Relaxed structures from a DFT study of S at the Σ11 (113)[1-10] symmetric tilt grain boundary in bcc Mo

They can include metastable forms and reference structures, such as a clean host or a free molecule. Learned potentials proposed many of the starting structures, and made any amorphous part.

A slab (Mo167S), relaxed in r2SCAN with the first 24 atoms held:
168
Lattice="6.6838 7.3892 0 -6.6838 7.3892 0 0 0 38.97" pbc="T T F"
Mo -5.569 8.437 18.043
Mo -1.113 8.437 18.043
Mo 3.343 8.437 18.043
Mo 1.115 3.625 18.766
Mo -1.113 11.015 18.766
Mo 3.343 11.015 18.766
Mo -3.341 6.361 18.899
Mo 1.115 6.361 18.899
Mo 5.571 6.361 18.899
Mo -1.113 4.411 20.211
Mo 3.343 4.411 20.211
Mo -5.569 7.198 20.186
Mo -1.113 7.197 20.186
Mo 3.343 7.198 20.186
Mo 1.115 11.8 20.211
Mo -1.113 1.77 20.384
Mo -3.341 9.159 20.384
Mo 1.115 9.159 20.384
Mo -3.341 6.44 21.475
Mo 1.115 6.44 21.475
Mo 5.571 6.44 21.475
Mo -3.341 3.725 21.682
Mo 1.115 3.724 21.682
Mo -1.113 11.114 21.682
Mo -3.342 7.727 6.513
Mo 1.114 7.727 6.513
Mo 5.57 7.726 6.513
Mo -1.114 2.9 6.933
Mo -3.342 10.289 6.933
Mo 1.113 10.289 6.933
Mo -1.113 5.599 7.366
Mo 3.342 5.599 7.366
Mo 1.115 12.989 7.366
Mo -5.569 8.325 7.699
Mo -1.113 8.325 7.699
Mo 3.343 8.325 7.699
Mo 1.115 3.62 8.156
Mo -1.112 11.009 8.157
Mo 3.343 11.009 8.157
Mo -3.341 6.349 8.604
Mo 1.115 6.349 8.604
Mo 5.571 6.349 8.604
Mo -1.111 1.69 9.157
Mo -3.339 9.08 9.157
Mo 1.117 9.08 9.157
Mo -1.111 4.371 9.605
Mo 3.345 4.371 9.605
Mo 1.117 11.76 9.605
Mo -5.568 7.042 10.102
Mo -1.112 7.043 10.102
Mo 3.344 7.042 10.102
Mo 1.116 2.324 10.552
Mo -1.112 9.713 10.552
Mo 3.344 9.713 10.552
Mo -3.34 4.998 11.035
Mo 1.116 4.998 11.035
Mo -1.112 12.387 11.035
Mo -3.341 7.679 11.515
Mo 1.115 7.679 11.515
Mo 5.571 7.679 11.515
Mo -1.112 2.984 12.008
Mo -3.34 10.373 12.008
Mo 1.116 10.373 12.008
Mo -1.113 5.663 12.465
Mo 3.343 5.663 12.464
Mo 1.115 13.052 12.465
Mo -5.568 8.359 12.944
Mo -1.112 8.359 12.944
Mo 3.344 8.359 12.944
Mo 1.115 3.649 13.4
Mo -1.113 11.038 13.4
Mo 3.343 11.038 13.4
Mo -3.34 6.343 13.88
Mo 1.116 6.343 13.88
Mo 5.572 6.342 13.88
Mo -1.112 1.651 14.368
Mo -3.34 9.04 14.368
Mo 1.116 9.04 14.368
Mo -1.113 4.321 14.841
Mo 3.343 4.321 14.841
Mo 1.115 11.71 14.841
Mo -5.569 6.999 15.293
Mo -1.113 6.999 15.293
Mo 3.343 6.999 15.293
Mo 1.115 2.323 15.811
Mo -1.112 9.712 15.811
Mo 3.344 9.712 15.811
Mo -3.341 4.942 16.244
Mo 1.115 4.942 16.243
Mo -1.113 12.331 16.243
Mo -3.341 7.696 16.695
Mo 1.115 7.696 16.695
Mo 5.571 7.696 16.694
Mo -1.114 2.978 17.334
Mo -3.342 10.367 17.334
Mo 1.114 10.367 17.334
Mo -1.113 5.626 17.641
Mo 3.343 5.626 17.642
Mo 1.115 13.016 17.641
Mo -5.566 8.53 22.312
Mo -1.112 8.527 22.316
Mo 3.343 8.53 22.312
Mo -1.113 5.732 22.766
Mo 3.342 5.728 22.769
Mo 1.115 13.117 22.769
Mo -1.113 3.091 23.097
Mo -3.34 10.477 23.094
Mo 1.114 10.477 23.094
Mo -3.339 7.813 23.675
Mo 1.115 7.813 23.675
Mo 5.571 7.814 23.672
Mo -3.34 5.069 24.165
Mo 1.115 5.069 24.166
Mo -1.113 12.456 24.159
Mo 1.119 2.428 24.59
Mo -1.112 9.814 24.598
Mo 3.341 9.817 24.589
Mo -5.566 7.112 25.095
Mo -1.112 7.11 25.108
Mo 3.341 7.111 25.095
Mo -1.113 4.426 25.555
Mo 3.343 4.425 25.57
Mo 1.115 11.814 25.569
Mo -1.113 1.758 26.007
Mo -3.343 9.148 26.014
Mo 1.119 9.148 26.015
Mo -3.33 6.453 26.499
Mo 1.105 6.453 26.499
Mo 5.572 6.453 26.482
Mo -3.334 3.765 26.981
Mo 1.11 3.765 26.982
Mo -1.112 11.148 26.982
Mo -5.561 8.461 27.451
Mo -1.112 8.466 27.48
Mo 3.337 8.461 27.451
Mo 3.345 5.783 27.941
Mo 1.115 13.172 27.941
Mo -1.112 5.787 27.98
Mo -1.111 3.1 28.389
Mo -3.336 10.499 28.404
Mo 1.112 10.498 28.403
Mo -3.348 7.828 28.876
Mo 1.125 7.828 28.877
Mo 5.572 7.828 28.862
Mo -1.113 12.534 29.325
Mo -3.349 5.157 29.37
Mo 1.125 5.158 29.371
Mo 1.123 2.459 29.821
Mo 3.337 9.849 29.821
Mo -1.112 9.835 29.894
Mo -5.607 7.118 30.338
Mo 3.383 7.118 30.338
Mo -1.113 7.155 30.368
Mo -1.113 4.348 30.797
Mo 3.338 4.42 30.814
Mo 1.121 11.811 30.814
Mo -3.402 9.107 31.191
Mo 1.178 9.109 31.19
Mo -1.112 1.736 31.278
Mo 5.571 6.347 31.598
Mo -3.323 6.443 31.606
Mo 1.099 6.444 31.606
Mo -1.111 11.206 32.008
Mo 1.131 3.623 32.082
Mo 3.328 11.013 32.083
Mo -5.572 8.525 32.458
Mo 3.349 8.524 32.458
S -1.112 6.02 32.672

A slab (Mo168S), relaxed in r2SCAN with the first 24 atoms held:
169
Lattice="6.6838 7.3892 0 -6.6838 7.3892 0 0 0 38.97" pbc="T T F"
Mo -5.569 8.437 18.043
Mo -1.113 8.437 18.043
Mo 3.343 8.437 18.043
Mo 1.115 3.625 18.766
Mo -1.113 11.015 18.766
Mo 3.343 11.015 18.766
Mo -3.341 6.361 18.899
Mo 1.115 6.361 18.899
Mo 5.571 6.361 18.899
Mo -1.113 4.411 20.211
Mo 3.343 4.411 20.211
Mo -5.569 7.198 20.186
Mo -1.113 7.197 20.186
Mo 3.343 7.198 20.186
Mo 1.115 11.8 20.211
Mo -1.113 1.77 20.384
Mo -3.341 9.159 20.384
Mo 1.115 9.159 20.384
Mo -3.341 6.44 21.475
Mo 1.115 6.44 21.475
Mo 5.571 6.44 21.475
Mo -3.341 3.725 21.682
Mo 1.115 3.724 21.682
Mo -1.113 11.114 21.682
S 1.114 4.964 6.02
Mo 1.113 7.524 6.549
Mo -3.328 7.733 6.506
Mo 5.557 7.734 6.506
Mo -1.098 2.87 6.883
Mo -3.357 10.259 6.884
Mo 1.114 10.332 6.934
Mo -1.035 5.652 7.333
Mo 3.263 5.652 7.333
Mo 1.115 12.982 7.365
Mo -5.569 8.312 7.697
Mo -1.123 8.334 7.701
Mo 3.353 8.335 7.7
Mo -1.143 11.028 8.132
Mo 3.373 11.028 8.131
Mo 1.116 3.631 8.196
Mo -3.348 6.352 8.605
Mo 5.578 6.353 8.605
Mo 1.115 6.379 8.716
Mo -1.1 1.694 9.146
Mo -3.351 9.082 9.147
Mo 1.116 9.105 9.123
Mo -1.115 4.369 9.611
Mo 3.348 4.37 9.612
Mo 1.116 11.759 9.597
Mo -5.568 7.045 10.103
Mo -1.13 7.046 10.105
Mo 3.361 7.046 10.104
Mo -1.114 9.719 10.541
Mo 3.345 9.719 10.541
Mo 1.116 2.311 10.571
Mo -3.344 4.999 11.027
Mo -1.109 12.389 11.028
Mo 1.115 4.988 11.058
Mo -3.337 7.68 11.512
Mo 1.115 7.688 11.52
Mo 5.567 7.68 11.512
Mo -1.119 2.982 12.005
Mo -3.335 10.371 12.005
Mo 1.115 10.374 12
Mo -1.111 5.666 12.468
Mo 3.34 5.666 12.468
Mo 1.115 13.052 12.459
Mo -5.568 8.36 12.945
Mo -1.112 8.361 12.946
Mo 3.342 8.362 12.946
Mo 1.115 3.654 13.403
Mo -1.113 11.04 13.397
Mo 3.343 11.04 13.397
Mo -3.34 6.343 13.88
Mo 1.115 6.348 13.885
Mo 5.571 6.343 13.88
Mo -1.112 1.652 14.37
Mo -3.341 9.042 14.37
Mo 1.115 9.045 14.371
Mo -1.113 4.322 14.839
Mo 3.342 4.322 14.839
Mo 1.115 11.712 14.839
Mo -5.569 6.997 15.292
Mo -1.113 7.001 15.294
Mo 3.343 7.001 15.294
Mo 1.115 2.324 15.812
Mo -1.112 9.714 15.811
Mo 3.343 9.714 15.811
Mo -3.343 4.943 16.243
Mo 1.115 4.944 16.246
Mo -1.113 12.333 16.243
Mo -3.341 7.698 16.694
Mo 1.115 7.7 16.697
Mo 5.57 7.698 16.694
Mo -1.115 2.979 17.334
Mo -3.341 10.369 17.334
Mo 1.114 10.369 17.334
Mo -1.113 5.627 17.642
Mo 3.344 5.627 17.642
Mo 1.115 13.017 17.642
Mo -5.568 8.527 22.312
Mo -1.112 8.527 22.312
Mo 3.344 8.527 22.312
Mo -1.114 5.727 22.774
Mo 3.342 5.727 22.774
Mo 1.114 13.116 22.774
Mo -1.113 3.087 23.093
Mo -3.341 10.477 23.093
Mo 1.115 10.476 23.093
Mo -3.341 7.812 23.676
Mo 1.115 7.812 23.676
Mo 5.571 7.812 23.676
Mo -3.341 5.069 24.159
Mo 1.115 5.069 24.159
Mo -1.113 12.458 24.159
Mo 1.116 2.426 24.593
Mo -1.112 9.816 24.593
Mo 3.344 9.816 24.593
Mo -5.568 7.112 25.101
Mo -1.112 7.113 25.1
Mo 3.344 7.112 25.1
Mo -1.113 4.42 25.574
Mo 3.342 4.42 25.574
Mo 1.114 11.809 25.574
Mo -1.112 1.757 26.015
Mo -3.34 9.147 26.015
Mo 1.116 9.147 26.015
Mo -3.34 6.449 26.492
Mo 1.116 6.449 26.493
Mo 5.571 6.449 26.492
Mo -3.34 3.765 26.973
Mo 1.116 3.765 26.972
Mo -1.112 11.155 26.973
Mo -5.568 8.458 27.46
Mo -1.112 8.458 27.46
Mo 3.343 8.458 27.46
Mo -1.112 5.779 27.945
Mo 3.344 5.779 27.945
Mo 1.116 13.169 27.945
Mo -1.112 3.105 28.415
Mo -3.34 10.494 28.415
Mo 1.116 10.494 28.415
Mo -3.339 7.828 28.869
Mo 1.116 7.828 28.869
Mo 5.572 7.828 28.869
Mo -3.34 5.155 29.365
Mo 1.116 5.155 29.365
Mo -1.112 12.544 29.365
Mo 1.116 2.473 29.816
Mo -1.112 9.862 29.816
Mo 3.344 9.862 29.816
Mo -5.569 7.131 30.364
Mo -1.113 7.131 30.364
Mo 3.343 7.131 30.364
Mo -1.113 4.403 30.817
Mo 3.342 4.403 30.817
Mo 1.114 11.793 30.817
Mo -1.113 1.718 31.27
Mo -3.341 9.107 31.27
Mo 1.115 9.107 31.27
Mo -3.341 6.387 31.605
Mo 1.115 6.388 31.605
Mo 5.571 6.387 31.605
Mo 1.114 3.686 32.036
Mo -1.114 11.075 32.036
Mo 3.342 11.075 32.036
Mo -5.57 8.512 32.46
Mo -1.114 8.512 32.46
Mo 3.342 8.512 32.46
